Relaxed crystal structures

Cs4GaAlSb2Te2 (C2), relaxed in r2SCAN:
{"group": "I2", "cell": {"a": 15.435, "b": 7.156, "c": 8.026, "beta": 88.34}, "sites": [["Al", "2a", 0, 0.25, 0], ["Ga", "2a", 0, 0.7909, 0], ["Sb", "4c", 0.1003, 0.0177, 0.1692], ["Te", "4c", 0.0943, 0.5141, 0.8267], ["Cs", "4c", 0.3595, 0.0186, 0.1798], ["Cs", "4c", 0.3521, 0.5122, 0.8374]]}

Cs4GaAlSb4 (Pnma), relaxed in r2SCAN:
{"group": "Pnma", "cell": {"a": 18.306, "b": 11.305, "c": 8.459}, "sites": [["Cs", "8d", 0.8636, 0.9445, 0.8691], ["Cs", "8d", 0.8708, 0.9629, 0.3798], ["Al", "4c", 0.9219, 0.25, 0.1071], ["Ga", "4c", 0.9212, 0.25, 0.6413], ["Sb", "4c", 0.0123, 0.25, 0.8725], ["Sb", "4c", 0.9934, 0.25, 0.3755], ["Sb", "4c", 0.7824, 0.25, 0.046], ["Sb", "4c", 0.7826, 0.25, 0.7024]]}

Cs4GaAlBi4 (Pnma), relaxed in r2SCAN:
{"group": "Pnma", "cell": {"a": 18.49, "b": 11.516, "c": 8.675}, "sites": [["Cs", "8d", 0.8668, 0.9519, 0.8691], ["Cs", "8d", 0.87, 0.9691, 0.3798], ["Al", "4c", 0.923, 0.25, 0.1063], ["Ga", "4c", 0.9211, 0.25, 0.6393], ["Bi", "4c", 0.0155, 0.25, 0.8703], ["Bi", "4c", 0.9978, 0.25, 0.3748], ["Bi", "4c", 0.7799, 0.25, 0.0524], ["Bi", "4c", 0.779, 0.25, 0.6962]]}

Cs4GaAlBi4 (P21/m), relaxed in r2SCAN:
{"group": "P2_1/m", "cell": {"a": 9.515, "b": 11.514, "c": 8.675, "beta": 103.62}, "sites": [["Cs", "4f", 0.734, 0.9521, 0.8016], ["Cs", "4f", 0.7397, 0.9692, 0.3126], ["Al", "2e", 0.846, 0.25, 0.0665], ["Ga", "2e", 0.8426, 0.25, 0.5989], ["Bi", "2e", 0.0313, 0.25, 0.8784], ["Bi", "2e", 0.9958, 0.25, 0.3738], ["Bi", "2e", 0.5599, 0.25, -0.0601], ["Bi", "2e", 0.5585, 0.25, 0.5835]]}

Cs4GaAlBi4 (Pnma), relaxed in r2SCAN:
{"group": "Pnma", "cell": {"a": 16.255, "b": 11.611, "c": 9.731}, "sites": [["Cs", "8d", 0.725, 0.9639, 0.1185], ["Cs", "8d", 0.9818, 0.9672, 0.2223], ["Al", "4c", 0.8171, 0.25, 0.2763], ["Ga", "4c", 0.5918, 0.25, 0.1144], ["Bi", "4c", 0.6562, 0.25, 0.3671], ["Bi", "4c", 0.9352, 0.25, 0.4751], ["Bi", "4c", 0.858, 0.25, 0.0082], ["Bi", "4c", 0.6859, 0.25, 0.8915]]}
